Relaxed structures from a DFT study of an O vacancy near the interface of amorphous Al2O3 on amorphous InGaZnO4

They can include metastable forms and reference structures, such as a clean host or a free molecule. Learned potentials proposed many of the starting structures, and made any amorphous part.

A reaction's end (Al52Ga20H2In20O157Zn20), relaxed in r2SCAN:
271
Lattice="11 0 0 0 11 0 0 0 25.6374" pbc="T T T"
O 7.544 9.385 0.141
O 0.303 9.928 0.247
Ga 8.34 3.705 0.353
In 2.605 3.987 0.52
Zn 6.926 0.115 0.72
Zn 3.577 0.547 0.724
O 5.788 7.189 0.652
In 9.39 9.016 0.897
Ga 5.733 5.332 1.113
O 9.009 5.289 1.094
In 10.97 6.154 1.079
In 3.667 7.551 1.077
O 5.883 3.246 1.235
O 1.445 7.733 1.179
O 3.877 5.413 1.353
O 9.152 2.637 1.639
Zn 0.045 2.915 1.641
O 3.349 9.815 1.615
O 0.439 0.983 1.743
O 3.093 2.219 1.653
Zn 1.47 9.648 1.879
O 0.965 4.514 2.151
O 5.808 0.265 2.377
O 8.765 10.56 2.381
O 9.669 7.532 2.464
Ga 5.809 2.1 2.595
O 6.428 5.564 2.899
Zn 8.484 5.813 2.938
Ga 10.321 0.294 3.021
O 4.324 7.708 3.105
Ga 2.839 2.027 3.446
Zn 8.87 2.872 3.529
O 0.369 9.74 3.493
In 4.273 9.882 3.521
O 1.052 6.725 3.739
O 7.182 2.067 3.824
O 4.598 2.673 3.906
Ga 10.717 7.983 3.935
Zn 4.995 4.691 3.972
Ga 1.341 4.886 3.96
In 7.383 10.905 4.119
O 2.896 0.366 4.174
O 1.6 3.014 4.329
O 9.367 4.554 4.265
Zn 2.879 7.122 4.253
In 6.053 7.327 4.3
O 10.094 1.437 4.458
O 6.024 9.39 4.505
O 3.21 5.184 4.565
O 7.948 6.905 5.007
Zn 1.572 10.185 5.022
O 2.945 8.839 5.123
Ga 5.706 2.42 5.518
O 6.173 4.225 5.536
O 8.757 10.057 5.473
Zn 0.114 2.961 5.643
O 10.64 8.126 5.745
O 6.578 0.89 5.941
O 0.852 4.907 5.898
In 8.274 4.995 5.961
O 5.061 6.825 6.13
In 2.786 4.061 6.39
In 9.759 0.55 6.46
O 4.129 2.337 6.596
In 8.669 8.242 6.6
Zn 0.28 6.542 6.704
O 0.815 10.752 6.723
In 3.865 8.289 6.927
O 9.71 2.633 7.006
Zn 2.725 0.928 7.081
O 1.485 2.523 7.158
O 4.128 10.395 7.304
Zn 5.641 5.389 7.373
O 9.405 6.3 7.391
O 1.733 7.682 7.595
In 6.335 10.817 7.663
O 7.421 4.436 7.796
O 7.034 8.814 7.809
Ga 0.799 9.293 7.878
O 3.985 4.514 8.047
O 8.42 0.42 8.124
In 8.066 2.553 8.499
O 6.054 1.878 8.645
Ga 4.385 2.709 8.56
O 10.095 9.037 8.589
In 0.233 3.034 8.777
Zn 8.538 5.509 9.023
O 4.172 8.32 9.044
O 3.301 1.163 9.113
Ga 3.851 10.217 9.209
O 5.907 6.106 9.269
O 1.929 9.756 9.339
O 10.927 1.109 9.533
O 9.433 3.8 9.635
Zn 2.23 7.592 9.564
In 6.282 8.14 9.651
O 5.67 10.388 9.813
O 1.685 3.865 9.998
In 9.329 10.925 9.968
Zn 1.623 0.51 10.11
Ga 9.967 7.887 10.097
O 8.298 7.056 10.22
Ga 4.662 5.274 10.319
O 0.462 6.902 10.343
O 4.518 3.406 10.389
Zn 6.09 1.268 10.553
O 8.043 1.507 10.572
O 3.172 6.397 10.754
Ga 2.864 2.979 11.201
O 9.73 9.357 11.26
In 1.181 5.298 11.563
O 2.168 1.365 11.707
In 9.185 2.841 11.703
O 3.366 9.358 11.82
O 5.41 5.92 12.006
Zn 7.503 6.265 11.952
Ga 4.197 7.502 11.96
O 5.872 8.479 11.956
O 5.191 1.217 12.234
O 10.962 3.634 12.249
O 8.105 4.523 12.384
Zn 4.993 10.321 12.364
O 2.813 4.216 12.537
O 10.093 1.052 12.75
Ga 0.916 1.236 13.036
Ga 9.771 8.939 13.053
O 8.28 7.743 13.204
Ga 2.276 9.131 13.318
Zn 4.328 4.896 13.42
O 0.528 8.286 13.369
O 3.244 7.351 13.502
O 0.552 5.606 13.582
Ga 5.891 2.033 13.687
O 7.744 2.17 13.751
Ga 6.666 8.432 13.757
O 1.494 10.733 13.941
O 5.845 3.841 14.02
Al 0.069 3.977 14.041
Al 7.731 4.041 14.039
O 6.236 10.186 14.068
O 0.977 2.477 14.34
O 9.458 9.951 14.538
Al 0.64 6.978 14.577
In 9.294 1.097 14.768
O 9.425 3.764 14.816
O 7.459 5.556 15.041
O 3.097 9.227 15.107
O 5.739 7.597 15.23
Al 3.619 7.502 15.319
O 5.304 1.449 15.388
O 4.101 5.697 15.358
O 10.19 7.237 15.526
O 1.939 6.781 15.712
Al 1.922 10.414 15.689
Al 6.186 10.933 15.67
Al 5.81 5.684 15.818
O 3.062 3.413 15.872
O 0.644 4.276 15.989
Al 8.648 6.491 16.009
Al 9.81 8.968 15.96
Al 1.41 2.518 16.082
Al 2.397 5.056 16.081
O 7.829 0.334 16.222
O 2.244 0.988 16.318
Al 4.587 2.755 16.434
O 8.2 8.243 16.359
O 0.406 9.644 16.408
O 10.542 1.895 16.517
Al 9.849 3.616 16.64
O 5.742 4.097 16.788
O 5.534 9.749 16.8
Al 6.527 8.222 16.941
O 8.971 5.185 17.181
O 8.108 2.844 17.25
O 3.912 7.662 17.283
O 6.654 6.384 17.371
Al 7.296 4.358 17.603
O 2.671 10.11 17.682
Al 7.909 1.18 17.779
Al 4.169 9.313 17.826
O 2.351 5.258 17.859
O 4.285 1.909 17.951
O 1.553 2.599 18.049
Al 2.605 1.042 18.149
Al 0.91 9.56 18.128
Al 2.698 6.894 18.345
O 10.393 3.616 18.481
Al 10.889 1.814 18.603
O 1.282 7.893 18.636
O 6.513 0.56 18.674
O 6.773 8.498 18.723
O 10.181 9.129 18.743
O 0.879 0.231 18.793
O 9.318 0.867 18.791
Al 1.204 4.256 18.806
Al 7.221 6.784 19.148
O 7.474 4.743 19.325
Al 9.431 4.987 19.314
O 8.978 6.781 19.349
Al 5.135 1.541 19.485
Al 10.646 7.494 19.476
O 0.218 5.692 19.565
O 4.524 9.367 19.593
Al 6.398 9.962 19.849
Al 9.446 10.384 19.755
O 3.247 0.892 19.924
O 3.526 6.713 19.892
O 0.511 1.977 20.404
O 2.147 4.098 20.354
O 5.998 6.402 20.381
O 5.966 2.831 20.507
O 7.987 10.168 20.63
Al 1.073 0.256 20.663
Al 4.852 7.774 20.71
Al 6.184 4.645 20.838
O 5.525 0.386 20.869
O 2.087 9.735 20.858
Al 3.787 10.49 20.946
O 9.633 4.497 20.991
Al 3.027 5.471 21.043
O 10.505 10.549 21.085
O 10.926 7.657 21.242
O 6.112 8.861 21.383
Al 1.441 2.928 21.498
Al 0.054 5.618 21.606
O 4.453 4.692 21.779
Al 1.701 8.168 21.763
Al 6.576 1.607 21.871
O 1.778 6.292 21.959
O 3.609 8.144 22.017
O 8.241 2.271 22.298
Al 7.557 9.502 22.298
Al 8.813 4.06 22.436
O 7.209 4.85 22.357
O 1.104 0.54 22.508
O 2.809 2.459 22.559
O 0.545 3.961 22.572
Al 10.656 10.418 22.847
O 3.892 10.906 22.768
O 9.247 9.225 22.95
O 6.935 0.083 23.045
Al 4.215 3.412 22.983
O 9.939 5.985 23.002
O 5.642 2.403 23.181
Al 10.15 7.714 23.226
Al 2.549 0.871 23.347
O 0.766 8.835 23.291
H 7.203 8.375 23.433
O 5.378 6.751 23.721
Al 4.166 7.993 23.657
Al 6.748 5.735 23.813
Al 5.336 10.857 23.828
Al 8.716 1.703 23.921
O 10.076 0.597 24.198
O 9.358 3.541 24.178
Al 0.157 3.967 24.27
O 5.171 9.232 24.453
H 7.761 6.764 24.619
O 4.12 3.558 24.733
O 2.82 7.942 24.748
Al 6.543 8.129 24.947
O 2.185 0.52 24.987
Al 5.767 2.682 25.082
O 6.715 4.517 25.114
O 10.404 7.648 25.099
Al 1.112 8.414 25.094
O 7.55 1.943 25.236
O 1.063 5.164 25.169
O 5.212 0.875 25.292
O 0.631 2.61 25.326
Al 0.487 0.776 25.529

A reaction's end (Al52Ga20H2In20O157Zn20), relaxed in r2SCAN:
271
Lattice="11 0 0 0 11 0 0 0 25.6374" pbc="T T T"
O 7.583 9.455 0.197
O 0.281 9.906 0.24
Ga 8.316 3.738 0.328
In 2.588 3.964 0.506
Zn 6.918 0.207 0.667
Zn 3.549 0.539 0.689
O 5.767 7.197 0.66
Ga 5.724 5.318 1.085
O 8.996 5.313 1.112
In 3.617 7.532 1.067
O 1.408 7.708 1.115
In 9.406 9.075 1.06
O 5.865 3.237 1.174
In 10.964 6.14 1.172
O 3.866 5.406 1.302
O 3.093 2.21 1.641
O 9.101 2.647 1.618
Zn 0.005 2.885 1.645
O 3.351 9.804 1.591
O 0.419 0.959 1.747
Zn 1.471 9.625 1.839
O 0.953 4.466 2.179
O 5.821 0.283 2.341
O 8.806 10.581 2.476
Ga 5.819 2.115 2.569
O 9.652 7.533 2.55
O 6.412 5.554 2.879
Zn 8.466 5.808 2.967
Ga 10.38 0.291 3.094
O 4.32 7.698 3.085
Ga 2.856 2.024 3.438
Zn 8.869 2.868 3.519
O 0.415 9.717 3.499
In 4.29 9.876 3.485
O 1.067 6.714 3.7
O 7.177 2.073 3.82
O 4.611 2.677 3.887
Zn 5.006 4.689 3.984
Ga 1.352 4.871 3.972
Ga 10.745 7.973 3.983
O 2.918 0.354 4.145
In 7.397 10.914 4.142
O 9.362 4.543 4.271
Zn 2.891 7.116 4.262
In 6.051 7.321 4.301
O 1.642 3.002 4.365
O 10.116 1.456 4.494
O 6.042 9.386 4.461
O 3.218 5.183 4.561
O 7.939 6.893 5.025
Zn 1.618 10.186 5.035
O 2.971 8.827 5.126
Ga 5.713 2.412 5.509
O 6.182 4.216 5.538
O 8.777 10.059 5.501
Zn 0.121 2.955 5.66
O 10.665 8.117 5.782
O 6.59 0.885 5.945
O 0.856 4.906 5.893
In 8.284 4.982 5.978
O 5.062 6.818 6.125
In 2.793 4.041 6.38
In 9.777 0.546 6.507
O 4.135 2.32 6.585
In 8.68 8.236 6.618
Zn 0.292 6.524 6.746
O 0.837 10.744 6.726
In 3.879 8.285 6.939
O 9.711 2.635 7.026
Zn 2.728 0.925 7.103
O 1.486 2.525 7.176
O 4.139 10.39 7.31
Zn 5.646 5.388 7.377
O 9.413 6.289 7.402
O 1.747 7.672 7.611
In 6.348 10.817 7.675
O 7.423 4.434 7.807
O 7.032 8.806 7.805
Ga 0.809 9.283 7.887
O 3.992 4.505 8.028
O 8.428 0.412 8.158
In 8.075 2.554 8.518
O 6.062 1.878 8.644
Ga 4.397 2.711 8.555
O 10.108 9.03 8.601
In 0.239 3.047 8.8
Zn 8.534 5.512 9.039
O 3.314 1.165 9.113
O 4.186 8.319 9.051
Ga 3.863 10.214 9.217
O 5.919 6.108 9.268
O 1.942 9.757 9.342
O 10.938 1.103 9.512
Zn 2.245 7.591 9.58
O 9.435 3.805 9.65
In 6.297 8.142 9.662
O 5.683 10.39 9.813
O 1.685 3.894 10.009
In 9.343 10.94 10.017
Zn 1.633 0.512 10.107
Ga 9.982 7.897 10.121
O 8.311 7.067 10.227
Ga 4.686 5.28 10.336
O 4.528 3.415 10.381
O 0.479 6.914 10.373
Zn 6.092 1.269 10.553
O 8.044 1.519 10.587
O 3.194 6.401 10.763
Ga 2.872 3.001 11.193
O 9.761 9.364 11.29
In 1.195 5.319 11.602
O 2.171 1.391 11.692
In 9.185 2.852 11.724
O 3.381 9.357 11.816
O 5.433 5.924 12.013
Zn 7.526 6.281 11.971
Ga 4.22 7.506 11.966
O 5.893 8.482 11.952
O 5.2 1.222 12.232
O 10.96 3.663 12.262
O 8.119 4.537 12.391
Zn 4.998 10.325 12.376
O 2.831 4.227 12.538
O 10.106 1.051 12.733
Ga 0.926 1.258 13.026
Ga 9.797 8.941 13.092
O 8.302 7.755 13.205
Ga 2.286 9.115 13.313
Zn 4.348 4.896 13.424
O 0.542 8.274 13.414
O 3.259 7.356 13.502
O 0.577 5.609 13.642
Ga 5.92 2.037 13.677
O 7.774 2.178 13.744
Ga 6.69 8.44 13.76
O 1.525 10.747 13.899
O 5.87 3.843 14.017
Al 7.75 4.058 14.049
Al 0.063 3.985 14.055
O 6.248 10.194 14.054
O 0.979 2.493 14.338
Al 0.642 6.981 14.649
O 9.489 9.943 14.582
In 9.307 1.077 14.769
O 9.435 3.773 14.834
O 7.478 5.585 15.024
O 3.113 9.237 15.102
O 5.738 7.613 15.212
O 4.13 5.7 15.338
Al 3.649 7.512 15.318
O 5.318 1.453 15.369
O 10.204 7.241 15.618
Al 1.943 10.444 15.639
O 1.977 6.778 15.74
Al 6.186 10.934 15.659
O 3.075 3.402 15.826
Al 5.837 5.689 15.808
Al 9.829 8.986 16.049
Al 1.411 2.518 16.081
O 0.667 4.263 16.075
Al 2.454 5.051 16.077
Al 8.636 6.499 16.065
O 7.829 0.31 16.215
O 2.252 0.998 16.312
Al 4.601 2.765 16.406
O 8.184 8.264 16.353
O 0.465 9.677 16.375
O 10.536 1.865 16.482
Al 9.826 3.566 16.661
O 5.753 4.105 16.77
O 5.529 9.761 16.79
Al 6.51 8.23 16.925
O 8.076 2.796 17.248
O 8.931 5.126 17.178
O 6.663 6.4 17.345
O 3.966 7.67 17.29
Al 7.286 4.309 17.624
O 2.728 10.171 17.712
Al 7.902 1.14 17.775
Al 4.189 9.318 17.845
O 4.301 1.944 17.926
O 2.531 5.21 17.85
Al 2.638 1.06 18.149
O 1.542 2.582 18.065
Al 0.984 9.596 18.089
Al 2.736 6.877 18.326
O 10.32 3.515 18.505
Al 10.883 1.79 18.647
O 1.379 7.953 18.556
O 10.2 9.109 18.579
O 6.486 0.538 18.653
Al 1.175 4.301 18.652
O 6.73 8.503 18.715
O 9.318 0.812 18.774
O 0.867 0.213 18.85
O 0.146 5.743 18.912
Al 7.205 6.784 19.121
Al 9.473 5.052 19.196
O 8.96 6.837 19.213
O 7.464 4.762 19.329
Al 10.709 7.441 19.257
Al 5.12 1.534 19.471
O 4.54 9.362 19.633
Al 9.478 10.301 19.676
Al 6.373 9.978 19.798
O 3.34 0.913 19.892
O 3.454 6.742 19.942
O 5.951 6.412 20.347
O 1.906 4.227 20.351
O 0.437 1.928 20.462
O 5.976 2.834 20.463
O 7.988 10.143 20.52
Al 0.955 0.208 20.742
Al 4.828 7.779 20.737
Al 6.153 4.652 20.808
O 5.57 0.382 20.881
O 2.064 9.773 20.865
Al 3.755 10.499 20.944
O 9.74 4.769 20.951
O 0.067 7.5 21.006
Al 2.936 5.489 21.067
O 10.425 10.376 21.12
H 8.519 7.273 21.329
Al 1.294 3.009 21.491
O 6.141 8.835 21.482
H 7.833 7.229 21.618
O 4.378 4.626 21.684
Al 6.598 1.68 21.817
Al 0.014 5.821 21.843
Al 1.647 8.185 21.782
O 3.595 8.21 22.015
O 1.789 6.287 22.15
O 8.271 2.349 22.249
Al 7.578 9.621 22.156
O 7.196 4.853 22.322
Al 8.882 4.18 22.401
O 2.689 2.476 22.527
O 0.993 0.483 22.553
O 0.396 3.982 22.634
O 3.867 10.938 22.761
Al 4.149 3.387 22.931
Al 10.594 10.237 22.909
O 7 0.133 23.008
O 5.607 2.399 23.133
O 9.023 9.081 23.067
O 9.754 5.943 23.155
Al 2.468 0.861 23.319
O 0.774 8.869 23.285
O 5.195 6.571 23.641
Al 4.181 7.963 23.634
Al 6.713 5.814 23.749
Al 5.359 10.86 23.737
Al 8.693 1.711 23.876
Al 9.133 7.436 23.856
O 9.994 0.531 24.206
O 9.315 3.525 24.219
Al 0.099 3.932 24.341
O 5.398 9.161 24.254
O 4.083 3.509 24.696
O 2.854 8.051 24.759
O 2.153 0.531 24.978
Al 5.717 2.643 25.032
Al 1.049 8.385 25.011
O 6.751 4.647 25.122
Al 6.614 8.161 25.119
O 5.189 0.823 25.233
O 7.497 1.952 25.187
O 1.007 5.147 25.212
O 10.246 7.653 25.247
O 0.592 2.574 25.349
Al 0.445 0.741 25.513

A reaction's end (Al52Ga20H2In20O157Zn20), relaxed in r2SCAN:
271
Lattice="11 0 0 0 11 0 0 0 25.6374" pbc="T T T"
O 7.548 9.522 0.194
O 0.317 9.984 0.23
Ga 8.302 3.752 0.277
In 2.595 3.99 0.462
Zn 6.915 0.237 0.723
Zn 3.536 0.575 0.713
O 5.735 7.304 0.824
In 9.391 9.123 1.008
O 5.936 3.306 1.128
O 9.09 5.289 1.063
Ga 5.755 5.393 1.055
In 3.601 7.552 1.119
In 0.019 6.196 1.192
O 1.442 7.783 1.153
O 3.895 5.418 1.274
O 3.118 2.273 1.627
O 9.04 2.654 1.594
Zn 10.942 2.988 1.572
O 3.351 9.855 1.613
O 0.411 1.057 1.72
Zn 1.464 9.713 1.842
O 0.944 4.502 2.199
O 5.818 0.366 2.371
O 8.788 10.638 2.44
O 9.632 7.575 2.524
Ga 5.828 2.206 2.554
O 6.435 5.581 2.865
Zn 8.48 5.832 2.897
Ga 10.36 0.365 3.044
O 4.273 7.726 3.14
Ga 2.85 2.083 3.422
Zn 8.867 2.922 3.497
O 0.381 9.782 3.487
In 4.264 9.918 3.514
O 1.025 6.758 3.706
O 7.163 2.155 3.833
O 4.604 2.747 3.865
Zn 4.979 4.759 3.963
Ga 1.325 4.909 3.983
Ga 10.706 8.033 3.97
O 2.897 0.413 4.138
In 7.377 10.971 4.121
O 9.351 4.601 4.245
Zn 2.836 7.168 4.304
In 6.044 7.362 4.284
O 1.653 3.044 4.385
O 6.032 9.429 4.446
O 10.101 1.504 4.471
O 3.194 5.238 4.571
O 7.924 6.95 5.028
Zn 1.581 10.252 5.02
O 2.932 8.892 5.145
Ga 5.719 2.467 5.485
O 6.154 4.283 5.527
O 8.754 10.092 5.471
Zn 0.124 2.975 5.66
O 10.648 8.164 5.776
O 6.581 0.93 5.935
O 0.838 4.934 5.901
In 8.262 5.035 5.948
O 5.058 6.866 6.123
In 2.788 4.069 6.374
In 9.759 0.573 6.471
O 4.143 2.355 6.574
In 8.659 8.275 6.607
Zn 0.27 6.561 6.731
O 0.814 10.779 6.728
In 3.864 8.316 6.938
O 9.722 2.646 7.025
Zn 2.734 0.956 7.093
O 1.492 2.546 7.176
O 4.139 10.422 7.308
Zn 5.636 5.416 7.358
O 9.395 6.327 7.391
O 1.731 7.696 7.607
In 6.338 10.849 7.661
O 7.422 4.445 7.78
O 7.028 8.844 7.812
Ga 0.799 9.309 7.876
O 3.987 4.529 8.034
O 8.423 0.432 8.133
In 8.073 2.569 8.503
Ga 4.397 2.729 8.545
O 6.061 1.892 8.643
O 10.103 9.055 8.612
In 0.234 3.054 8.794
Zn 8.527 5.523 9.017
O 4.174 8.34 9.048
O 3.307 1.188 9.114
Ga 3.856 10.238 9.214
O 5.915 6.123 9.256
O 1.935 9.778 9.334
O 10.923 1.129 9.551
O 9.426 3.817 9.642
Zn 2.238 7.61 9.577
In 6.286 8.157 9.655
O 5.669 10.405 9.822
O 1.688 3.885 10.008
In 9.336 10.925 9.979
Zn 1.623 0.526 10.11
Ga 9.977 7.895 10.117
O 8.306 7.066 10.223
Ga 4.676 5.284 10.311
O 4.532 3.417 10.376
O 0.477 6.917 10.373
Zn 6.092 1.283 10.553
O 8.047 1.508 10.578
O 3.188 6.405 10.752
Ga 2.877 2.988 11.187
O 9.748 9.362 11.286
In 1.204 5.312 11.591
O 2.177 1.379 11.706
In 9.19 2.837 11.708
O 3.376 9.346 11.824
O 5.889 8.473 11.95
O 5.43 5.914 11.999
Zn 7.521 6.256 11.951
Ga 4.216 7.496 11.964
O 5.207 1.214 12.238
O 10.955 3.66 12.248
O 8.115 4.516 12.397
Zn 5.006 10.315 12.359
O 2.837 4.219 12.528
O 10.11 1.056 12.76
Ga 0.934 1.243 13.043
Ga 9.79 8.917 13.078
O 8.296 7.726 13.205
Ga 2.287 9.104 13.319
Zn 4.355 4.883 13.414
O 0.543 8.254 13.403
O 3.264 7.336 13.506
O 0.608 5.579 13.645
Ga 5.918 2.02 13.689
O 7.772 2.162 13.768
Ga 6.684 8.414 13.757
O 1.51 10.724 13.921
O 5.866 3.827 14.027
Al 0.055 3.966 14.035
Al 7.752 4.035 14.055
O 6.243 10.165 14.062
O 0.989 2.495 14.343
Al 0.657 6.961 14.633
O 9.48 9.915 14.571
In 9.304 1.055 14.778
O 9.443 3.779 14.841
O 7.474 5.548 15.051
O 3.103 9.209 15.111
O 5.747 7.58 15.226
O 4.126 5.673 15.346
Al 3.647 7.485 15.322
O 5.317 1.424 15.377
O 10.206 7.208 15.584
O 1.974 6.757 15.745
Al 1.926 10.404 15.661
Al 6.186 10.903 15.666
O 3.067 3.375 15.845
Al 5.829 5.653 15.826
Al 9.823 8.944 16.017
Al 1.402 2.495 16.091
O 0.663 4.241 16.125
Al 2.447 5.027 16.084
Al 8.657 6.457 16.052
O 7.83 0.28 16.222
O 2.228 0.963 16.321
Al 4.595 2.733 16.413
O 8.199 8.213 16.376
O 0.443 9.63 16.4
O 10.533 1.848 16.483
Al 9.838 3.557 16.675
O 5.748 4.068 16.789
O 5.538 9.726 16.803
Al 6.517 8.187 16.936
O 8.085 2.778 17.241
O 8.947 5.122 17.206
O 3.966 7.641 17.29
O 6.654 6.354 17.382
Al 7.297 4.294 17.621
O 2.713 10.121 17.71
Al 7.909 1.12 17.777
Al 4.188 9.288 17.847
O 4.284 1.886 17.918
O 2.521 5.194 17.856
O 1.534 2.545 18.077
Al 0.967 9.538 18.115
Al 2.618 1.012 18.15
Al 2.748 6.852 18.338
O 10.313 3.486 18.541
O 1.377 7.903 18.606
O 6.495 0.506 18.658
Al 10.888 1.762 18.667
Al 1.18 4.272 18.658
O 6.752 8.466 18.724
O 10.207 9.057 18.653
O 9.324 0.785 18.779
O 0.866 0.17 18.864
O 0.144 5.697 19.016
Al 7.221 6.759 19.155
O 7.478 4.681 19.344
Al 9.469 5.01 19.273
O 8.953 6.788 19.353
Al 10.703 7.404 19.354
Al 5.098 1.467 19.452
O 4.554 9.313 19.634
Al 9.487 10.284 19.7
Al 6.391 9.931 19.803
O 3.331 0.849 19.889
O 3.515 6.702 19.928
O 1.986 4.174 20.322
O 5.928 2.762 20.448
O 5.994 6.356 20.387
O 0.458 1.895 20.474
O 7.994 10.151 20.538
Al 4.871 7.738 20.735
Al 0.974 0.167 20.754
Al 6.144 4.573 20.76
O 5.553 0.305 20.874
O 2.078 9.715 20.889
Al 2.981 5.454 21.048
Al 3.762 10.444 20.957
O 9.713 4.731 21.057
O 0.071 7.446 21.095
O 10.437 10.353 21.142
Al 1.369 2.966 21.473
O 6.204 8.767 21.466
O 4.422 4.629 21.721
Al 6.576 1.571 21.773
Al 1.671 8.137 21.819
Al 0.098 5.737 21.899
O 3.667 8.165 22.036
O 8.268 2.162 22.143
O 1.874 6.271 22.129
Al 7.606 9.574 22.165
Al 8.776 3.9 22.282
O 7.13 4.612 22.287
O 2.761 2.413 22.475
O 1.014 0.453 22.561
O 0.563 3.983 22.61
H 7.992 6.775 22.837
O 3.868 10.898 22.777
Al 4.189 3.332 22.904
Al 10.617 10.216 22.925
O 7.019 0.086 23.013
O 5.585 2.249 23.12
O 9.045 9.023 23.072
Al 2.484 0.847 23.315
O 0.808 8.861 23.305
O 10.166 5.882 23.428
Al 6.859 5.806 23.584
Al 4.249 8.07 23.669
Al 8.67 1.643 23.84
O 5.566 6.905 23.829
Al 9.312 7.38 23.819
Al 5.368 10.963 23.762
O 9.266 3.493 24.049
O 9.988 0.51 24.188
Al 0.02 4.18 24.26
O 5.36 9.302 24.351
O 4.149 3.555 24.653
O 2.895 8.045 24.768
H 7.888 7.26 24.936
O 2.153 0.67 24.988
Al 5.713 2.63 25.036
Al 1.09 8.428 25.04
O 7.49 1.983 25.136
O 6.841 4.795 25.084
O 1.093 5.212 25.242
Al 6.505 8.214 25.205
O 5.181 0.875 25.289
O 0.468 2.703 25.287
O 10.316 7.722 25.281
Al 0.429 0.849 25.487
